Relaxed structures: amorphous Ge29Sb5Te59Se7

A learned potential made each cell by melting and quenching, and DFT then relaxed it at 0 K.

A cell of the glass, with its volume free (Ge29Sb4Se7Te58), relaxed in r2SCAN+rVV10:
98
Lattice="14.6321 0 0 0 14.6321 0 0 0 14.6321" pbc="T T T"
Ge 3.617 12.293 0.007
Te 1.859 1.588 0.077
Ge 10.155 7.601 0.13
Te 10.999 5.081 0.37
Ge 6.268 6.835 0.551
Sb 0.191 13.956 0.563
Ge 7.68 10.066 1.028
Ge 7.342 13.52 1.103
Te 11.449 12.462 1.468
Te 8.466 1.194 1.769
Ge 2.956 6.707 1.78
Te 5.067 8.97 1.761
Te 0.938 4.658 1.947
Ge 0.328 9.813 2.122
Te 2.146 12.24 2.141
Ge 11.721 0.601 2.258
Te 12.865 7.624 2.293
Te 3.236 1.408 2.475
Te 7.652 5.74 2.53
Te 9.518 8.652 2.471
Te 5.948 3.484 2.681
Se 14.096 0.125 2.976
Te 7.375 12.006 3.273
Te 11.984 3.64 3.351
Ge 0.034 6.397 3.665
Ge 10.807 11.949 4.026
Sb 1.066 2.38 4.093
Te 4.522 5.472 4.07
Te 1.759 8.344 4.052
Ge 10.215 5.471 4.255
Ge 8.609 0.965 4.477
Te 13.481 11.689 4.498
Ge 4.934 11.781 4.606
Te 10.996 14.568 4.964
Ge 7.985 8.896 5.347
Te 5.292 9.139 5.331
Te 4.46 0.422 5.456
Te 8.692 3.483 5.509
Te 12.29 9.302 5.572
Te 2.788 4.094 5.745
Te 12.898 2.69 5.807
Te 1.655 0.06 5.895
Te 14.051 5.662 6.211
Te 11.289 6.433 6.675
Ge 14.616 8.461 6.657
Ge 6.318 12.483 6.693
Te 7.481 0.24 6.84
Te 8.666 11.092 6.913
Te 1.39 10.832 6.956
Te 8.172 7.122 7.485
Te 10.466 2.728 7.634
Te 5.444 3.756 7.701
Te 2.868 6.971 7.778
Ge 4.909 1.126 8.065
Te 12.404 12.08 8.07
Ge 13.435 14.619 8.123
Ge 2.277 1.124 8.309
Sb 3.884 9.676 8.292
Te 0.81 3.314 8.584
Te 4.563 12.693 8.776
Ge 8.462 9.32 8.881
Se 13.953 8.371 9.187
Te 7.638 3.037 9.392
Ge 0.121 10.99 9.406
Ge 3.403 4.652 9.763
Te 0.854 14.087 9.781
Ge 1.518 7.7 9.873
Te 11.863 1.243 9.983
Te 8.964 13.292 10.054
Ge 11.088 11.822 10.319
Te 6.394 9.771 10.387
Te 10.477 9.257 10.556
Te 5.604 6.27 10.704
Se 2.563 9.694 10.686
Te 10.281 4.9 10.754
Sb 14.108 2.542 11.143
Te 5.403 13.576 11.335
Ge 6.191 3.835 11.442
Te 12.969 5.151 11.368
Te 3.94 2.567 11.585
Se 1.681 5.994 11.557
Ge 7.463 11.907 11.769
Te 12.379 12.767 12.369
Ge 3.698 7.321 12.552
Te 1.963 12.67 12.649
Ge 9.647 3.889 13.087
Te 14.368 10.819 13.223
Te 12.18 8.54 13.335
Te 10.328 1.357 13.381
Te 7.905 7.952 13.37
Se 7.309 3.695 13.56
Te 4.883 10.162 13.84
Te 9.18 12.235 14.198
Te 12.942 1.836 14.26
Se 4.364 5.567 14.382
Ge 13.953 6.679 14.547
Te 1.464 8.505 14.549
Se 5.271 14.141 14.607

A cell of the glass, with its volume free (Ge29Sb6Se7Te60), relaxed in r2SCAN+rVV10:
102
Lattice="15.0521 0 0 0 15.0521 0 0 0 15.0521" pbc="T T T"
Sb 1.312 5.339 0.145
Te 6.315 5.627 0.239
Te 1.332 12.006 0.294
Te 11.934 12.11 0.919
Te 4.711 14.444 1.316
Ge 2.856 1.27 1.386
Te 9.52 2.912 1.436
Sb 6.224 3.213 1.644
Te 11.347 7.315 1.615
Te 13.505 3.387 1.772
Te 9.239 9.698 1.798
Ge 2.664 8.528 1.939
Sb 14.288 13.81 1.921
Se 3.549 3.428 1.958
Te 7.759 12.094 2.028
Te 4.514 10.336 2.274
Ge 10.364 13.878 2.401
Te 14.457 6.288 2.792
Ge 2.887 12.971 2.847
Te 0.272 9.029 2.901
Sb 7.471 7.694 3.054
Ge 12.168 10.645 3.169
Te 1.396 0.344 3.308
Te 12.556 0.567 3.591
Te 3.636 6.777 3.653
Ge 8.972 3.226 3.944
Ge 9.962 6.793 3.861
Te 6.723 4.517 4.229
Te 14.471 11.966 4.266
Ge 1.376 5.761 4.409
Te 8.655 0.746 4.707
Te 10.422 12.235 4.693
Se 1.396 3.45 4.943
Te 10.967 4.558 5.098
Te 6.708 9.326 5.232
Te 4.086 12.596 5.25
Ge 12.642 13.548 5.332
Te 10.901 8.691 5.477
Te 4.736 1.575 5.939
Ge 3.281 9.558 6.435
Se 0.534 6.723 6.502
Ge 3.078 3.405 6.711
Te 6.998 13.044 6.688
Ge 3.261 14.614 6.677
Te 0.692 14.897 6.668
Ge 8.595 8.596 6.878
Te 4.499 5.534 7.088
Ge 9.458 1.138 7.164
Te 12.007 1.682 7.32
Se 8.149 6.335 7.284
Te 0.845 10.439 7.335
Sb 14.552 4.345 7.422
Te 12.207 7.224 7.559
Ge 2.635 7.358 7.636
Se 8.011 2.991 7.69
Ge 10.294 5.267 7.736
Te 12.834 12.705 7.862
Te 9.077 13.941 8.392
Te 4.725 9.771 8.716
Ge 0.429 13.11 8.698
Ge 5.572 12.201 8.761
Te 1.659 3.363 8.899
Te 9.463 9.816 9.012
Te 3.612 13.882 9.156
Ge 12.035 14.919 9.414
Ge 0.924 9.591 9.796
Te 13.755 5.679 9.873
Se 1.738 7.318 9.914
Ge 7.577 2.819 10.035
Te 4.992 2.405 10.198
Te 14.578 0.448 10.351
Te 11.346 4.345 10.418
Te 13.438 9.944 10.384
Te 9.069 0.981 11.087
Ge 7.89 9.865 11.121
Te 6.909 12.322 11.053
Te 7.919 5.053 11.255
Te 2.34 11.088 11.422
Te 6.115 8.181 11.919
Ge 5.544 0.463 11.984
Te 11.426 13.498 12.439
Te 10.765 7.408 12.464
Ge 14.03 14.067 12.469
Te 12.417 2.829 12.567
Te 2.841 14.797 12.569
Sb 5.511 4.374 12.748
Te 9.903 9.978 12.835
Te 1.978 3.673 12.936
Ge 0.356 11.965 12.916
Te 13.744 9.994 13.093
Ge 9.709 2.405 13.273
Se 6.182 2.108 13.802
Te 14.119 6.508 13.895
Ge 1.763 1.433 14.213
Ge 3.831 12.796 14.292
Te 6.991 12.031 14.356
Te 10.405 0.069 14.51
Te 14.258 0.703 14.526
Te 2.648 7.822 14.456
Te 5.533 9.574 14.452
Ge 12.65 4.515 14.628
Te 10.07 5.529 14.763

A cell of the glass, with its volume free (Ge29Sb4Se7Te58), relaxed in r2SCAN+rVV10:
98
Lattice="14.8625 0 0 0 14.8625 0 0 0 14.8625" pbc="T T T"
Ge 3.369 9.131 0.189
Te 4.036 0.135 0.273
Se 4.913 7.276 0.309
Te 10.891 12.462 0.392
Te 8.222 9.026 0.722
Te 12.514 3.266 0.846
Te 0.746 12.366 0.79
Te 14.27 5.924 0.914
Te 4.914 11.129 0.93
Se 6.591 14.293 0.966
Te 0.748 8.421 1.143
Te 7.983 4.801 1.235
Se 9.615 1.1 1.276
Ge 11.798 6.702 1.589
Ge 12.725 0.734 1.894
Te 12.465 9.333 2.051
Te 2.307 4.795 2.172
Te 0.546 1.319 2.488
Ge 7.278 1.404 2.456
Te 8.581 12.008 2.616
Ge 11.358 4.5 3.071
Ge 0.808 13.653 3.148
Te 8.963 7.866 3.362
Te 5.555 9.224 3.394
Ge 10.284 10.142 3.425
Te 3.214 12.846 3.763
Te 4.449 1.974 4.065
Ge 4.147 4.559 4.081
Te 11.383 1.302 4.198
Te 13.83 4.919 4.157
Ge 6.315 5.973 4.182
Te 2.926 8.858 4.219
Te 13.772 12.7 4.628
Te 6.539 11.606 4.659
Te 7.818 14.851 4.8
Te 8.012 4.072 5.021
Te 14.479 8.899 5.06
Ge 6.508 2.077 5.689
Se 10.818 10.769 5.666
Ge 12.917 0.019 5.832
Te 10.456 6.775 5.942
Te 2.485 4.883 6.12
Ge 12.091 8.846 6.231
Ge 2.914 12.632 6.338
Ge 3.386 7.307 6.361
Ge 13.27 3.87 6.493
Te 5.942 7.105 6.649
Te 0.098 1.706 6.65
Te 4.639 10.81 6.955
Se 11.062 3.087 7.098
Te 3.476 0.167 7.173
Ge 0.21 9.433 7.531
Te 0.557 12.213 7.601
Te 11.778 13.553 7.726
Te 5.63 2.333 8.208
Te 8.384 11.967 8.409
Se 13.677 5.144 8.511
Te 2.249 8.267 8.596
Te 9.889 6.815 8.687
Te 12.775 9.099 8.748
Te 8.743 0.852 8.908
Ge 11.373 4.663 8.914
Te 6.994 4.514 9.203
Sb 5.705 12.039 9.415
Te 0.415 1.822 9.461
Ge 2.41 0.082 9.572
Sb 11.473 0.804 9.586
Te 5.689 9.274 9.979
Te 1.879 12.387 10.09
Te 3.202 5.128 10.53
Ge 8.479 2.809 10.573
Ge 9.075 12.273 10.917
Te 4.29 0.712 11.304
Te 10.87 3.721 11.317
Te 9.726 9.802 11.625
Te 11.014 13.865 11.767
Te 14.579 6.986 11.916
Ge 3.508 3.063 12.119
Te 7.295 6.548 12.139
Te 6.885 12.702 12.287
Te 2.886 9.562 12.448
Sb 7.021 9.413 12.46
Te 13.4 10.64 12.552
Ge 1.758 5.567 12.68
Te 7.374 1.927 12.827
Te 1.011 3.001 12.946
Te 13.957 0.084 13.184
Ge 0.455 9.024 13.36
Te 3.693 12.655 13.63
Se 4.892 3.809 13.942
Te 11.101 6.59 13.882
Ge 8.478 14.451 14.051
Ge 13.32 12.663 14.279
Ge 8.561 6.684 14.386
Ge 10.87 9.8 14.364
Sb 9.666 3.115 14.53
Ge 3.384 5.5 14.746
Ge 1.232 0.162 14.841

A cell of the glass, with its volume free (Ge29Sb6Se7Te60), relaxed in r2SCAN+rVV10:
102
Lattice="15.0524 0 0 0 15.0524 0 0 0 15.0524" pbc="T T T"
Te 4.689 4.787 0.305
Ge 3.739 10.571 0.535
Te 0.38 1.919 0.593
Te 2.042 8.499 0.646
Te 12.226 3.454 0.688
Te 10.305 10.542 0.673
Te 6.224 8.75 0.968
Te 4.423 0.712 1.075
Ge 10.213 7.87 1.098
Sb 1.426 4.53 1.258
Se 12.466 7.17 1.394
Te 8.156 2.383 1.695
Ge 5.906 6.323 2.074
Te 7.872 12.378 2.294
Te 1.126 0.075 2.575
Se 3.605 11.351 2.924
Ge 7.48 9.872 2.954
Ge 11.505 10.689 3.089
Te 13.15 12.693 3.116
Te 14.604 5.392 3.15
Te 3.069 3.598 3.346
Ge 12.751 8.529 3.388
Te 9.755 4.835 3.627
Te 9.393 8.157 3.572
Te 3.792 6.884 3.657
Te 0.282 9.115 3.856
Te 5.671 0.784 3.989
Te 14.177 1.301 4.127
Te 7.028 5.311 4.231
Ge 4.204 9.47 4.29
Te 10.53 2.31 4.431
Sb 6.207 13.044 4.477
Ge 14.661 11.478 4.831
Se 6.436 9.783 5.12
Sb 0.892 3.814 5.198
Te 10.008 11.143 5.27
Te 1.474 13.23 5.381
Te 12.389 7.129 5.523
Te 8.445 14.026 6.156
Se 2.836 9.687 6.277
Ge 14.643 14.889 6.266
Te 12.336 3.111 6.399
Te 7.067 1.539 6.476
Te 2.069 6.101 6.5
Ge 14.762 8.001 6.505
Te 2.73 1.615 6.561
Te 12.116 14.465 6.972
Ge 11.63 11.886 7.196
Te 13.973 10.784 7.294
Se 4.908 12.958 7.3
Te 5.362 4.937 7.426
Te 9.502 5.46 7.66
Ge 4.047 10.853 7.994
Ge 7.604 11.928 7.971
Te 0.478 1.231 8.314
Te 9.835 8.227 8.412
Ge 4.006 2.96 8.477
Ge 5.626 1.091 8.771
Te 11.139 2.601 8.829
Te 6.062 9.287 8.775
Te 13.673 5.765 8.9
Ge 7.46 4.718 9.043
Ge 1.23 5.855 8.984
Te 10.174 11.275 9.252
Ge 12.887 0.692 9.655
Te 1.82 8.361 9.655
Ge 4.539 13.882 9.66
Sb 4.402 7.25 10.068
Te 2.736 11.448 10.114
Te 7.465 2.333 10.183
Te 2.391 3.865 10.339
Te 7.076 13.012 10.356
Te 13.729 9.605 10.72
Te 10.717 14.691 10.803
Ge 9.245 7.693 10.905
Te 14.517 13.273 10.923
Se 7.354 6.167 10.973
Ge 13.487 7.016 11.222
Ge 5.855 10.646 11.297
Te 13.963 2.263 11.911
Te 3.083 0.563 12.209
Te 8.311 9.664 12.292
Ge 12.25 13.107 12.271
Te 11.186 6.569 12.403
Ge 0.64 10.722 12.477
Te 9.798 2.287 12.808
Te 4.346 7.979 12.756
Te 0.282 6.158 12.874
Sb 11.886 10.439 12.865
Ge 1.725 8.431 13.06
Sb 0.387 14.988 13.061
Te 6.177 3.524 13.356
Se 7.37 14.684 13.399
Ge 12.151 1.744 13.77
Te 5.887 12.598 14.01
Ge 3.742 14.06 14.198
Te 14.05 10.345 14.609
Te 12.532 14.325 14.618
Te 8.647 6.166 14.832
Ge 6.629 1.391 14.876
Te 1.749 12.588 14.91
Ge 9.709 3.692 15.05

A cell of the glass, with its volume free (Ge29Sb4Se7Te58), relaxed in r2SCAN+rVV10:
98
Lattice="14.8167 0 0 0 14.8167 0 0 0 14.8167" pbc="T T T"
Te 0.65 12.037 0.048
Te 1.261 8.131 0.135
Te 12.662 6.159 0.213
Ge 3.838 8.019 0.275
Te 7.643 12.75 0.338
Te 8.316 8.785 0.662
Te 9.691 0.962 0.898
Te 4.431 10.448 1.005
Te 1.634 3.571 1.082
Ge 9.52 11.123 1.132
Te 5.414 0.842 1.252
Ge 13.314 11.549 1.498
Ge 9.256 4.802 1.849
Te 4.297 3.865 1.889
Sb 2.207 14.125 2.093
Te 14.567 0.784 2.318
Te 4.667 6.653 2.321
Ge 7.635 1.494 2.496
Te 11.175 3.15 2.521
Te 13.38 9.248 2.829
Te 9.865 7.07 2.985
Ge 6.454 10.074 2.995
Se 7.409 3.845 3.09
Te 12.777 13.542 3.168
Sb 1.256 8.523 3.518
Te 10.157 11.771 3.635
Te 5.705 12.64 3.61
Te 1.564 11.919 3.684
Te 0.168 5.951 4.26
Te 3.61 0.466 4.531
Te 11.406 5.272 4.545
Te 7.878 0.149 4.725
Te 4.879 9.047 4.978
Sb 1.153 2.153 5.076
Te 8.678 9.979 5.265
Te 4.806 4.799 5.454
Te 9.933 1.734 5.739
Ge 8.959 4.276 5.741
Ge 2.169 13.442 5.727
Ge 5.297 11.449 5.871
Te 13.18 2.91 5.985
Te 11.682 8.352 6.087
Ge 14.093 7.266 6.363
Te 13.706 11.481 6.447
Te 1.075 9.178 6.478
Te 11.329 13.135 6.521
Te 0.095 14.782 6.518
Ge 2.757 5.716 6.946
Te 6.34 3.162 7.067
Te 7.595 11.716 7.142
Se 7.75 7.228 7.182
Te 3.5 12.24 7.599
Te 2.119 3.18 7.733
Ge 10.066 7.191 7.9
Te 10.599 4.589 8.037
Ge 14.385 3.833 8.066
Ge 4.012 8.76 8.278
Ge 6.742 5.382 8.445
Se 14.294 6.172 8.51
Te 8.953 0.984 8.944
Ge 13.434 11.601 9.099
Te 4.33 6.151 9.192
Te 11.678 13.543 9.251
Te 10.207 9.163 9.697
Ge 0.829 0.3 9.944
Te 6.249 9.386 9.934
Te 13.114 2.515 9.988
Te 3.63 0.169 10.071
Ge 6.12 12.152 10.06
Te 12.917 9.264 10.204
Te 2.127 8.818 10.292
Ge 9.919 3.262 10.356
Te 0.783 12.35 10.47
Ge 5.907 2.519 10.655
Te 7.612 4.801 10.872
Se 11.381 5.954 11.245
Se 8.334 12.121 11.167
Ge 8.827 14.447 11.194
Ge 4.263 9.327 11.649
Ge 13.159 4.407 11.813
Te 0.689 5.517 11.856
Te 4.396 11.873 12.349
Te 6.976 0.903 12.604
Te 11.037 14.761 12.595
Te 0.52 0.854 12.742
Te 4.113 3.366 12.684
Ge 14.111 13.207 12.717
Sb 3.414 0.561 12.805
Te 9.305 8.827 12.801
Se 5.034 7.541 13.104
Ge 9.595 2.241 13.259
Ge 10.503 6.573 13.41
Ge 6.451 10.646 13.924
Te 12.457 3.444 14.154
Te 8.367 5.063 14.221
Ge 0.478 5.614 14.508
Ge 5.98 3.155 14.651
Se 11.573 11.211 14.685

A cell of the glass, with its volume free (Ge29Sb6Se7Te60), relaxed in r2SCAN+rVV10:
102
Lattice="15.025 0 0 0 15.025 0 0 0 15.025" pbc="T T T"
Te 13.996 3.828 0.021
Te 11.008 1.098 0.121
Te 13.16 7.767 0.155
Te 5.116 8.371 0.53
Te 1.31 0.732 0.832
Te 6.458 5.302 0.899
Te 7.211 2.66 1.332
Te 10.041 5.512 1.324
Ge 12.658 5.535 1.433
Te 6.338 11.503 1.409
Ge 9.788 2.903 1.582
Te 1.368 7.351 1.605
Se 13.205 11.31 1.607
Te 8.195 13.598 1.681
Te 4.247 0.175 2.397
Sb 14.969 2.683 2.439
Ge 12.818 9.117 2.356
Te 2.908 3.687 2.674
Te 0.885 13.03 2.68
Te 12.932 0.617 3.056
Ge 5.525 5.761 3.316
Ge 3.041 6.244 3.288
Te 6.786 0.005 3.637
Te 10.625 8.77 3.622
Te 10.666 12.813 3.579
Te 11.024 2.464 3.909
Te 3.501 9.912 3.904
Te 13.44 5.468 3.975
Te 14.799 8.1 3.988
Ge 2.804 13.914 4.185
Te 7.32 7.442 4.377
Te 7.113 11.311 4.714
Sb 14.969 11.269 4.696
Te 5.888 3.834 5.046
Ge 5.632 9.261 5.316
Sb 3.106 3.463 5.534
Ge 3.675 12.006 5.536
Se 1.547 0.456 5.575
Ge 11.302 6.942 5.584
Sb 9.126 14.091 5.584
Te 2.228 6.185 5.757
Te 12.591 12.264 5.762
Sb 13.606 0.309 6.159
Te 14.123 3.196 6.563
Te 9.385 4.302 6.571
Te 13.156 8.639 6.705
Te 5.875 14.87 6.756
Ge 7.781 6.363 6.929
Ge 5.803 12.23 6.932
Te 1.531 11.736 7.062
Te 10.804 0.613 7.368
Se 9.349 8.246 7.42
Te 9.073 11.919 7.401
Te 5.232 8.902 7.828
Ge 5.301 6.157 7.87
Ge 2.005 14.509 7.88
Te 7.099 3.041 8.317
Te 13.64 6.851 8.771
Te 0.571 2.466 8.889
Ge 10.046 13.657 9.04
Te 14.504 14.811 8.959
Te 2.55 4.943 9.412
Ge 5.932 14.747 9.382
Te 11.063 4.11 9.523
Te 4.632 12.436 9.681
Sb 1.132 7.848 9.795
Ge 9.151 8.25 9.831
Te 4.831 2.034 9.896
Te 12.045 12.228 9.899
Ge 8.572 3.957 10.274
Se 5.567 6.357 10.355
Te 7.969 10.48 10.616
Te 8.266 14.667 10.639
Ge 7.872 6.284 10.684
Te 14.852 10.38 10.678
Se 11.717 0.708 11.32
Te 11.384 8.559 11.277
Te 3.787 9.076 11.522
Te 2.755 13.368 11.656
Ge 1.676 4.613 11.847
Ge 1.978 10.864 12.028
Te 0.777 2.139 12.071
Te 0.08 6.668 12.135
Te 11.92 4.387 12.246
Ge 12.078 13.503 12.176
Ge 9.828 10.383 12.492
Te 8.093 2.772 12.554
Ge 10.611 2.208 12.861
Se 7.836 6.483 13.055
Ge 6.675 8.911 13.371
Se 10.379 12.486 13.506
Te 14.211 13.422 13.633
Te 4.928 0.814 13.707
Ge 10.289 7.006 13.68
Te 6.132 12.117 13.702
Ge 2.69 2.072 13.947
Te 3.309 4.639 13.89
Ge 2.846 8.079 14.042
Ge 13.897 10.77 14.246
Ge 3.823 13.427 14.219
Te 1.655 10.605 14.62
Te 9.088 9.383 14.803
